Relaxed surfaces of K2NiSnSe4 (I4/mcm)

Miller indices refer to the conventional cell with roughly a = 7.9 Å, c = 13.8 Å. A slab's termination, or an adsorbate's site, needn't be the most stable one. Unless it was free, the lattice is the bulk crystal's, which may come from another functional.

A (100) slab (12 K, 6 Ni, 24 Se and 6 Sn atoms), relaxed in r2SCAN:
48
Lattice="7.9478 0 0 0 13.869 0 0 0 25.9792" pbc="T T F"
Se 2.681 1.604 7.765
Se 5.267 5.33 7.765
Se 5.267 8.539 7.765
Se 2.681 12.265 7.765
Sn 3.974 3.467 8.884
Sn 3.974 10.402 8.884
Ni 3.926 0 8.995
Ni 4.022 6.935 8.995
K 0 3.467 9.129
K 0 10.402 9.129
K 0.071 0 9.187
K 7.877 6.935 9.187
Se 5.222 1.64 10.159
Se 2.726 5.295 10.159
Se 2.726 8.574 10.159
Se 5.222 12.229 10.159
Se 1.261 1.627 11.784
Se 6.686 5.307 11.784
Se 6.686 8.562 11.784
Se 1.261 12.242 11.784
Ni 0 0 12.99
K 3.974 0 12.99
Sn 0 3.467 12.99
K 3.974 3.467 12.99
Ni 0 6.935 12.99
K 3.974 6.935 12.99
Sn 0 10.402 12.99
K 3.974 10.402 12.99
Se 6.686 1.627 14.195
Se 1.261 5.307 14.195
Se 1.261 8.562 14.195
Se 6.686 12.242 14.195
Se 2.726 1.64 15.82
Se 5.222 5.295 15.82
Se 5.222 8.574 15.82
Se 2.726 12.229 15.82
K 7.877 0 16.792
K 0.071 6.935 16.792
K 0 3.467 16.85
K 0 10.402 16.85
Ni 4.022 0 16.984
Ni 3.926 6.935 16.984
Sn 3.974 3.467 17.095
Sn 3.974 10.402 17.095
Se 5.267 1.604 18.214
Se 2.681 5.33 18.214
Se 2.681 8.539 18.214
Se 5.267 12.265 18.214

A (110) slab (8 K, 4 Ni, 16 Se and 4 Sn atoms), relaxed in r2SCAN with the first 8 atoms held:
32
Lattice="8.9259 0 0 -1.849 8.7323 0 0 0 26.7999" pbc="T T F"
Se 6.57 5.526 12.338
Se 4.045 7.572 12.338
K 0 0 13.4
K 6.232 2.183 13.4
K 3.538 4.366 13.4
K 0.845 6.549 13.4
Se 3.031 1.16 14.462
Se 0.507 3.206 14.462
K 3.593 4.433 8.233
K 7.023 8.665 8.233
Se 6.559 5.535 8.819
Se 4.056 7.563 8.819
Sn 7.982 4.382 10.564
Ni 5.308 6.549 10.584
Sn 2.634 8.716 10.564
Se 8.34 1.876 10.662
Ni 1.769 2.183 10.693
Se 4.124 2.49 10.662
Se 1.582 4.55 10.662
Se 0.107 8.548 10.662
Se 6.999 0.183 16.218
Ni 1.769 2.183 16.23
Se 5.465 4.183 16.218
Sn 7.997 4.37 16.178
Se 2.96 6.213 16.218
Ni 5.308 6.549 16.213
Se -1.27 6.885 16.218
Sn 2.618 8.729 16.178
Se 3.064 1.134 17.976
Se 0.475 3.232 17.976
K 6.232 2.183 18.628
K 0.845 6.549 18.628
